Relaxed structures from a DFT study of these cases:
- Cl in place of one N atom in the top plane of the N-terminated ε-TaN(10-11) surface
- Cl in place of one N atom 0.8 Å below the N-terminated ε-TaN(10-11) surface
- Cl in place of one N atom 2.4 Å below the N-terminated ε-TaN(10-11) surface
- Cl in place of one N atom 4.8 Å below the N-terminated ε-TaN(10-11) surface

They can include metastable forms, forms that only their symmetry keeps from distorting, and reference structures, such as a clean host or a free molecule. Many lattices were held, and may come from another functional. Learned potentials proposed many of the starting structures, and made any amorphous part.

A slab (1 Cl, 44 N and 45 Ta atoms), relaxed in rev-vdW-DF2 with the first 33 atoms held:
90
Lattice="9.488 0 0 -3.4012 8.8574 0 0 0 25.2" pbc="T T F"
N 0.359 2.33 5.5
N 5.551 5.282 5.5
N 1.255 8.235 5.5
Ta 6.535 0.306 6.053
Ta 2.239 3.258 6.053
Ta -2.057 6.211 6.053
Ta 0.359 0.523 6.462
N 7.238 2.316 6.462
Ta 5.551 3.475 6.462
N 2.942 5.268 6.462
Ta 1.254 6.428 6.462
N -1.355 8.221 6.462
Ta 3.671 0.74 6.87
Ta -0.625 3.692 6.87
Ta 4.566 6.645 6.87
N 3.864 2.828 7.423
N -0.433 5.78 7.423
N 4.759 8.732 7.423
N 5.551 0.68 7.949
N 1.254 3.633 7.949
N 6.446 6.585 7.949
Ta 7.431 1.608 8.502
Ta 3.134 4.561 8.502
Ta -1.162 7.513 8.502
N 2.942 0.666 8.91
Ta 1.254 1.825 8.91
N -1.355 3.619 8.91
Ta 6.446 4.778 8.91
N 3.837 6.571 8.91
Ta 2.15 7.73 8.91
Ta 4.566 2.043 9.318
Ta 0.27 4.995 9.318
Ta 5.462 7.948 9.318
N -0.428 1.18 9.877
N 4.763 4.131 9.878
N 0.466 7.084 9.878
N 6.447 1.983 10.406
N 2.146 4.933 10.406
N -2.144 7.884 10.404
Ta 4.025 5.864 10.948
Ta 8.33 2.917 10.955
Ta -0.263 8.821 10.95
Ta 6.451 0.179 11.359
N 3.84 1.976 11.369
Ta 2.153 3.13 11.364
N -0.46 4.925 11.375
Ta -2.144 6.081 11.36
N 4.731 7.875 11.358
Ta 0.28 0.394 11.766
Ta 5.466 3.351 11.781
Ta 1.16 6.303 11.777
N 0.47 2.489 12.328
N 5.656 5.435 12.322
N 1.363 8.397 12.32
N 3.034 6.242 12.849
N 2.166 0.333 12.85
N 7.353 3.292 12.858
Ta 4.05 1.275 13.422
Ta -0.264 4.219 13.437
Ta 4.908 7.157 13.392
N 9.048 0.299 13.785
Ta 7.379 1.483 13.809
N 4.743 3.283 13.826
Ta 3.049 4.432 13.815
N 0.426 6.226 13.819
Ta -1.261 7.388 13.833
Ta 1.189 1.672 14.226
Ta 6.362 4.655 14.236
Ta 2.038 7.626 14.228
N 6.518 6.719 14.715
N 5.683 0.865 14.767
N 1.362 3.776 14.771
N 3.079 1.584 15.303
N 3.906 7.517 15.273
N -1.248 4.58 15.367
Ta 5.8 8.51 15.809
Ta 4.979 2.665 15.898
Ta 0.686 5.591 15.88
Ta 8.263 2.68 16.237
Ta 3.906 5.692 16.242
Ta -0.476 8.629 16.248
N 0.53 1.528 16.334
N 5.636 4.665 16.302
N 1.282 7.632 16.255
Ta 6.386 0.153 16.567
Ta 2.099 3.071 16.565
Ta -2.256 6.14 16.585
N 6.59 2.054 17.107
N 2.252 4.993 17.114
Cl -1.227 7.385 18.447

A slab (1 Cl, 44 N and 45 Ta atoms), relaxed in rev-vdW-DF2 with the first 33 atoms held:
90
Lattice="9.488 0 0 -3.4012 8.8574 0 0 0 25.2" pbc="T T F"
N 0.359 2.33 5.5
N 5.551 5.282 5.5
N 1.255 8.235 5.5
Ta 6.535 0.306 6.053
Ta 2.239 3.258 6.053
Ta -2.057 6.211 6.053
Ta 0.359 0.523 6.462
N 7.238 2.316 6.462
Ta 5.551 3.475 6.462
N 2.942 5.268 6.462
Ta 1.254 6.428 6.462
N -1.355 8.221 6.462
Ta 3.671 0.74 6.87
Ta -0.625 3.692 6.87
Ta 4.566 6.645 6.87
N 3.864 2.828 7.423
N -0.433 5.78 7.423
N 4.759 8.732 7.423
N 5.551 0.68 7.949
N 1.254 3.633 7.949
N 6.446 6.585 7.949
Ta 7.431 1.608 8.502
Ta 3.134 4.561 8.502
Ta -1.162 7.513 8.502
N 2.942 0.666 8.91
Ta 1.254 1.825 8.91
N -1.355 3.619 8.91
Ta 6.446 4.778 8.91
N 3.837 6.571 8.91
Ta 2.15 7.73 8.91
Ta 4.566 2.043 9.318
Ta 0.27 4.995 9.318
Ta 5.462 7.948 9.318
N -0.429 1.181 9.876
N 4.762 4.131 9.877
N 0.466 7.082 9.879
N 6.447 1.981 10.406
N 2.145 4.933 10.406
N -2.144 7.883 10.404
Ta 4.024 5.864 10.946
Ta -0.263 8.819 10.95
Ta 8.329 2.919 10.956
Ta 6.449 0.177 11.359
N 3.839 1.974 11.366
Ta 2.152 3.13 11.364
N -0.461 4.925 11.38
Ta -2.144 6.081 11.36
N 4.731 7.876 11.358
Ta 0.28 0.397 11.764
Ta 5.466 3.35 11.776
Ta 1.158 6.3 11.781
N 0.466 2.495 12.329
N 5.656 5.438 12.318
N 1.363 8.394 12.326
N 2.163 0.334 12.847
N 3.034 6.243 12.848
N 7.353 3.292 12.862
Ta 4.05 1.275 13.412
Ta -0.266 4.224 13.449
Ta 4.909 7.161 13.393
N 9.052 0.3 13.785
Ta 7.385 1.478 13.808
N 4.745 3.28 13.815
Ta 3.05 4.434 13.809
N 0.421 6.224 13.835
Ta -1.258 7.392 13.841
Ta 1.18 1.681 14.219
Ta 6.356 4.653 14.233
Ta 2.042 7.615 14.236
N 6.509 6.721 14.712
N 5.686 0.86 14.76
N 1.367 3.792 14.778
N 3.072 1.601 15.272
N 3.907 7.529 15.28
N -1.242 4.556 15.411
Ta 5.815 8.485 15.831
Ta 4.978 2.645 15.882
Ta 0.682 5.576 15.908
Ta 8.273 2.649 16.23
Ta 3.892 5.694 16.23
Ta -0.462 8.659 16.195
N 0.549 1.523 16.329
N 5.61 4.636 16.292
N 1.28 7.632 16.256
Ta 6.371 0.157 16.572
Ta 2.105 3.057 16.565
Ta 7.111 6.067 16.575
N 6.588 2.054 17.109
N 2.278 4.971 17.126
Cl -0.592 6.163 18.217

A slab (1 Cl, 44 N and 45 Ta atoms), relaxed in rev-vdW-DF2 with the first 33 atoms held:
90
Lattice="9.488 0 0 -3.4012 8.8574 0 0 0 25.2" pbc="T T F"
N 0.359 2.33 5.5
N 5.551 5.282 5.5
N 1.255 8.235 5.5
Ta 6.535 0.306 6.053
Ta 2.239 3.258 6.053
Ta -2.057 6.211 6.053
Ta 0.359 0.523 6.462
N 7.238 2.316 6.462
Ta 5.551 3.475 6.462
N 2.942 5.268 6.462
Ta 1.254 6.428 6.462
N -1.355 8.221 6.462
Ta 3.671 0.74 6.87
Ta -0.625 3.692 6.87
Ta 4.566 6.645 6.87
N 3.864 2.828 7.423
N -0.433 5.78 7.423
N 4.759 8.732 7.423
N 5.551 0.68 7.949
N 1.254 3.633 7.949
N 6.446 6.585 7.949
Ta 7.431 1.608 8.502
Ta 3.134 4.561 8.502
Ta -1.162 7.513 8.502
N 2.942 0.666 8.91
Ta 1.254 1.825 8.91
N -1.355 3.619 8.91
Ta 6.446 4.778 8.91
N 3.837 6.571 8.91
Ta 2.15 7.73 8.91
Ta 4.566 2.043 9.318
Ta 0.27 4.995 9.318
Ta 5.462 7.948 9.318
N -0.429 1.18 9.879
N 4.762 4.132 9.875
N 0.467 7.081 9.878
N 6.447 1.98 10.402
N 2.148 4.932 10.407
N -2.148 7.885 10.404
Ta -0.266 8.816 10.947
Ta 8.33 2.919 10.954
Ta 4.03 5.868 10.952
Ta 6.449 0.174 11.357
N 3.838 1.968 11.362
Ta 2.153 3.132 11.365
N -0.461 4.927 11.376
Ta -2.148 6.081 11.361
N 4.733 7.877 11.37
Ta 0.271 0.398 11.776
Ta 5.466 3.348 11.767
Ta 1.166 6.298 11.781
N 0.467 2.497 12.331
N 5.655 5.44 12.323
N 1.367 8.383 12.32
N 2.15 0.338 12.844
N 7.353 3.296 12.851
N 3.053 6.236 12.854
Ta 4.034 1.251 13.397
Ta -0.272 4.227 13.442
Ta 4.93 7.163 13.432
N 9.037 0.314 13.809
Ta 7.357 1.48 13.799
N 4.741 3.239 13.77
Ta 3.081 4.432 13.81
N 0.429 6.226 13.821
Ta -1.252 7.387 13.81
Ta 1.167 1.708 14.228
Ta 6.345 4.642 14.232
Ta 2.063 7.585 14.239
N 5.665 0.817 14.741
N 1.373 3.816 14.764
N 6.549 6.736 14.78
N 3.05 1.61 15.287
N 3.94 7.469 15.342
N -1.285 4.59 15.368
Ta 4.941 2.624 15.821
Ta 0.689 5.611 15.896
Ta 5.838 8.565 15.882
Ta 8.181 2.708 16.214
Ta -0.434 8.618 16.22
N 0.449 1.69 16.276
Ta 4.039 5.623 16.274
N 1.314 7.603 16.292
Ta 6.369 0.164 16.549
Ta 2.119 3.124 16.54
Ta -2.285 6.057 16.648
N 6.488 2.097 17.075
N 2.316 5.039 17.087
N -2.084 7.957 17.128
Cl 5.668 5.253 18.375

A slab (1 Cl, 44 N and 45 Ta atoms), relaxed in rev-vdW-DF2 with the first 33 atoms held:
90
Lattice="9.488 0 0 -3.4012 8.8574 0 0 0 25.2" pbc="T T F"
N 0.359 2.33 5.5
N 5.551 5.282 5.5
N 1.255 8.235 5.5
Ta 6.535 0.306 6.053
Ta 2.239 3.258 6.053
Ta -2.057 6.211 6.053
Ta 0.359 0.523 6.462
N 7.238 2.316 6.462
Ta 5.551 3.475 6.462
N 2.942 5.268 6.462
Ta 1.254 6.428 6.462
N -1.355 8.221 6.462
Ta 3.671 0.74 6.87
Ta -0.625 3.692 6.87
Ta 4.566 6.645 6.87
N 3.864 2.828 7.423
N -0.433 5.78 7.423
N 4.759 8.732 7.423
N 5.551 0.68 7.949
N 1.254 3.633 7.949
N 6.446 6.585 7.949
Ta 7.431 1.608 8.502
Ta 3.134 4.561 8.502
Ta -1.162 7.513 8.502
N 2.942 0.666 8.91
Ta 1.254 1.825 8.91
N -1.355 3.619 8.91
Ta 6.446 4.778 8.91
N 3.837 6.571 8.91
Ta 2.15 7.73 8.91
Ta 4.566 2.043 9.318
Ta 0.27 4.995 9.318
Ta 5.462 7.948 9.318
N -0.429 1.179 9.879
N 4.762 4.132 9.875
N 0.466 7.082 9.877
N 6.448 1.98 10.402
N 2.148 4.933 10.405
N -2.149 7.884 10.406
Ta -0.268 8.816 10.948
Ta 8.331 2.917 10.952
Ta 4.031 5.87 10.953
Ta 6.452 0.176 11.358
N 3.837 1.967 11.358
Ta 2.151 3.129 11.359
N -0.461 4.927 11.375
Ta -2.149 6.08 11.365
N 4.734 7.877 11.373
Ta 0.271 0.397 11.779
Ta 5.469 3.346 11.766
Ta 1.167 6.3 11.776
N 0.467 2.495 12.33
N 5.656 5.438 12.328
N 1.365 8.388 12.317
N 2.145 0.333 12.849
N 3.053 6.241 12.849
N 7.355 3.295 12.854
Ta 4.03 1.257 13.395
Ta -0.271 4.226 13.439
Ta 4.933 7.164 13.435
N 9.036 0.317 13.825
Ta 7.358 1.486 13.808
N 4.746 3.234 13.759
Ta 3.086 4.427 13.798
N 0.427 6.231 13.803
Ta -1.267 7.383 13.821
Ta 1.16 1.706 14.235
Ta 6.349 4.634 14.243
Ta 2.061 7.599 14.23
N 5.659 0.824 14.738
N 1.374 3.811 14.75
N 6.517 6.72 14.801
N 3.044 1.622 15.282
N 3.942 7.488 15.345
N -1.256 4.588 15.357
Ta 4.925 2.636 15.827
Ta 0.698 5.627 15.859
Ta 5.845 8.559 15.908
Ta 3.996 5.596 16.173
Ta -0.423 8.637 16.206
N 0.43 1.706 16.283
Ta 8.153 2.715 16.274
N 1.316 7.609 16.282
Ta 6.36 0.166 16.543
Ta 2.127 3.136 16.534
Ta -2.17 6.07 16.66
N 6.439 2.061 17.097
N 2.308 5.063 17.051
N -2.052 7.97 17.147
Cl 7.66 4.565 18.482

A slab (1 Cl, 44 N and 45 Ta atoms), relaxed in rev-vdW-DF2 with the first 33 atoms held:
90
Lattice="9.488 0 0 -3.4012 8.8574 0 0 0 25.2" pbc="T T F"
N 0.359 2.33 5.5
N 5.551 5.282 5.5
N 1.255 8.235 5.5
Ta 6.535 0.306 6.053
Ta 2.239 3.258 6.053
Ta -2.057 6.211 6.053
Ta 0.359 0.523 6.462
N 7.238 2.316 6.462
Ta 5.551 3.475 6.462
N 2.942 5.268 6.462
Ta 1.254 6.428 6.462
N -1.355 8.221 6.462
Ta 3.671 0.74 6.87
Ta -0.625 3.692 6.87
Ta 4.566 6.645 6.87
N 3.864 2.828 7.423
N -0.433 5.78 7.423
N 4.759 8.732 7.423
N 5.551 0.68 7.949
N 1.254 3.633 7.949
N 6.446 6.585 7.949
Ta 7.431 1.608 8.502
Ta 3.134 4.561 8.502
Ta -1.162 7.513 8.502
N 2.942 0.666 8.91
Ta 1.254 1.825 8.91
N -1.355 3.619 8.91
Ta 6.446 4.778 8.91
N 3.837 6.571 8.91
Ta 2.15 7.73 8.91
Ta 4.566 2.043 9.318
Ta 0.27 4.995 9.318
Ta 5.462 7.948 9.318
N -0.427 1.18 9.885
N 4.766 4.132 9.878
N 0.466 7.082 9.877
N 6.446 1.984 10.408
N 2.151 4.923 10.404
N -2.152 7.885 10.412
Ta 4.035 5.857 10.948
Ta -0.259 8.83 10.94
Ta 8.328 2.912 10.956
Ta 6.438 0.182 11.364
N 3.845 1.98 11.365
Ta 2.152 3.123 11.367
N -0.461 4.917 11.377
Ta -2.137 6.082 11.373
N 4.721 7.884 11.351
Ta 0.264 0.403 11.79
Ta 5.465 3.354 11.776
Ta 1.177 6.29 11.768
N 0.464 2.488 12.339
N 1.351 8.388 12.332
N 5.662 5.448 12.359
N 2.169 0.396 12.823
N 3.026 6.223 12.838
N 7.35 3.269 12.857
Ta 4.034 1.273 13.423
Ta -0.267 4.205 13.45
Ta 4.799 7.22 13.37
Ta -1.028 7.452 13.693
Ta 7.341 1.471 13.838
N 4.719 3.246 13.821
Ta 3.048 4.422 13.82
N 0.511 6.175 13.821
N 9.013 0.318 13.868
Ta 2.058 7.601 14.248
Ta 1.147 1.689 14.255
Ta 6.346 4.518 14.262
N 5.639 0.833 14.786
N 1.363 3.775 14.781
Cl 6.622 6.808 14.808
N 3.014 1.584 15.309
N -1.257 4.538 15.348
N 3.929 7.516 15.331
Ta 4.905 2.618 15.927
Ta 0.66 5.565 15.929
Ta 5.74 8.65 16.058
Ta -0.415 8.59 16.238
Ta 8.133 2.712 16.307
N 5.619 4.601 16.311
Ta 3.887 5.648 16.254
N 1.323 7.562 16.309
N 0.42 1.696 16.359
Ta 6.343 0.137 16.601
Ta 2.087 3.078 16.591
Ta -2.117 5.907 16.819
N 2.238 4.979 17.146
N 6.461 2.037 17.168
N -2.051 7.879 17.16

A slab (1 Cl, 44 N and 45 Ta atoms), relaxed in rev-vdW-DF2 with the first 33 atoms held:
90
Lattice="9.488 0 0 -3.4012 8.8574 0 0 0 25.2" pbc="T T F"
N 0.359 2.33 5.5
N 5.551 5.282 5.5
N 1.255 8.235 5.5
Ta 6.535 0.306 6.053
Ta 2.239 3.258 6.053
Ta -2.057 6.211 6.053
Ta 0.359 0.523 6.462
N 7.238 2.316 6.462
Ta 5.551 3.475 6.462
N 2.942 5.268 6.462
Ta 1.254 6.428 6.462
N -1.355 8.221 6.462
Ta 3.671 0.74 6.87
Ta -0.625 3.692 6.87
Ta 4.566 6.645 6.87
N 3.864 2.828 7.423
N -0.433 5.78 7.423
N 4.759 8.732 7.423
N 5.551 0.68 7.949
N 1.254 3.633 7.949
N 6.446 6.585 7.949
Ta 7.431 1.608 8.502
Ta 3.134 4.561 8.502
Ta -1.162 7.513 8.502
N 2.942 0.666 8.91
Ta 1.254 1.825 8.91
N -1.355 3.619 8.91
Ta 6.446 4.778 8.91
N 3.837 6.571 8.91
Ta 2.15 7.73 8.91
Ta 4.566 2.043 9.318
Ta 0.27 4.995 9.318
Ta 5.462 7.948 9.318
N -0.426 1.178 9.877
N 4.759 4.13 9.875
N 0.467 7.085 9.876
N 6.45 1.977 10.404
N 2.146 4.938 10.407
N -2.146 7.881 10.409
Ta 8.334 2.917 10.948
Ta 4.027 5.867 10.945
Ta -0.264 8.819 10.956
Ta 6.46 0.173 11.358
N 3.841 1.971 11.367
Ta 2.159 3.132 11.36
N -0.465 4.934 11.365
Ta -2.162 6.081 11.38
N 4.741 7.874 11.365
Ta 0.282 0.392 11.777
Ta 5.466 3.348 11.769
Ta 1.16 6.312 11.779
N 0.475 2.492 12.319
N 5.626 5.418 12.296
N 1.373 8.4 12.322
N 7.359 3.279 12.834
N 3.043 6.26 12.849
N 2.164 0.315 12.867
Ta 4.043 1.271 13.421
Ta -0.265 4.236 13.411
Ta 4.944 7.159 13.415
N 9.068 0.296 13.805
Ta 7.374 1.476 13.812
N 4.751 3.278 13.81
Ta 3.075 4.456 13.803
N 0.398 6.27 13.812
Ta -1.334 7.369 13.861
Ta 1.175 1.709 14.222
Ta 6.387 4.663 14.188
Ta 2.06 7.631 14.233
N 1.381 3.823 14.742
N 5.657 0.858 14.761
N 3.06 1.623 15.296
N -1.23 4.59 15.284
N 4.006 7.554 15.302
Ta 4.986 2.669 15.877
Ta 0.683 5.613 15.881
Ta 5.887 8.582 15.878
Ta 8.202 2.731 16.205
N 5.693 4.683 16.237
N 1.284 7.603 16.229
Ta -0.444 8.62 16.197
N 0.472 1.72 16.289
Ta 3.942 5.694 16.255
Ta 2.113 3.116 16.544
Ta -2.21 6.077 16.546
Ta 6.431 0.13 16.605
N 6.557 2.047 17.105
N 2.227 4.997 17.099
N -2.08 7.942 17.155
Cl 3.651 7.427 18.397

A slab (1 Cl, 44 N and 45 Ta atoms), relaxed in rev-vdW-DF2 with the first 33 atoms held:
90
Lattice="9.488 0 0 -3.4012 8.8574 0 0 0 25.2" pbc="T T F"
N 0.359 2.33 5.5
N 5.551 5.282 5.5
N 1.255 8.235 5.5
Ta 6.535 0.306 6.053
Ta 2.239 3.258 6.053
Ta -2.057 6.211 6.053
Ta 0.359 0.523 6.462
N 7.238 2.316 6.462
Ta 5.551 3.475 6.462
N 2.942 5.268 6.462
Ta 1.254 6.428 6.462
N -1.355 8.221 6.462
Ta 3.671 0.74 6.87
Ta -0.625 3.692 6.87
Ta 4.566 6.645 6.87
N 3.864 2.828 7.423
N -0.433 5.78 7.423
N 4.759 8.732 7.423
N 5.551 0.68 7.949
N 1.254 3.633 7.949
N 6.446 6.585 7.949
Ta 7.431 1.608 8.502
Ta 3.134 4.561 8.502
Ta -1.162 7.513 8.502
N 2.942 0.666 8.91
Ta 1.254 1.825 8.91
N -1.355 3.619 8.91
Ta 6.446 4.778 8.91
N 3.837 6.571 8.91
Ta 2.15 7.73 8.91
Ta 4.566 2.043 9.318
Ta 0.27 4.995 9.318
Ta 5.462 7.948 9.318
N -0.426 1.181 9.912
N 4.756 4.128 9.896
N 0.466 7.087 9.887
N 6.423 1.966 10.4
N 2.165 5.005 10.377
N -2.144 7.86 10.407
Ta 8.212 2.954 10.913
Ta 4.037 5.875 10.961
Ta -0.266 8.806 10.974
Ta 2.398 3.217 11.237
Ta 6.445 0.172 11.383
N 3.915 1.927 11.383
N -0.473 4.927 11.393
Ta -2.153 6.067 11.385
N 4.71 7.846 11.383
Ta 0.256 0.242 11.806
Ta 5.468 3.344 11.808
Ta 1.154 6.304 11.801
Cl 0.574 2.532 12.336
N 1.361 8.385 12.35
N 5.642 5.43 12.358
N 2.147 0.308 12.898
N 7.337 3.293 12.894
N 3.029 6.227 12.887
Ta 4.023 1.248 13.466
Ta -0.366 4.334 13.549
Ta 4.9 7.146 13.47
N 9.026 0.282 13.86
Ta 7.343 1.464 13.854
N 4.715 3.254 13.857
Ta 3.036 4.417 13.853
N 0.435 6.241 13.87
Ta -1.263 7.373 13.869
Ta 6.315 4.645 14.285
Ta 2.044 7.603 14.271
Ta 1.175 1.586 14.436
N 5.648 0.834 14.803
N 1.335 3.767 14.813
N 6.524 6.729 14.821
N 3.908 7.495 15.333
N 3.053 1.58 15.382
N -1.294 4.562 15.401
Ta 4.931 2.63 15.952
Ta 0.647 5.593 15.968
Ta 5.804 8.511 15.974
Ta 8.169 2.687 16.296
N 5.596 4.613 16.343
Ta 3.871 5.661 16.284
N 1.319 7.575 16.339
Ta -0.437 8.581 16.31
N 0.425 1.662 16.423
Ta 6.364 0.125 16.609
Ta 2.08 3.1 16.635
Ta -2.261 6.031 16.635
N 6.511 2.029 17.172
N 2.216 4.999 17.186
N -2.098 7.925 17.201
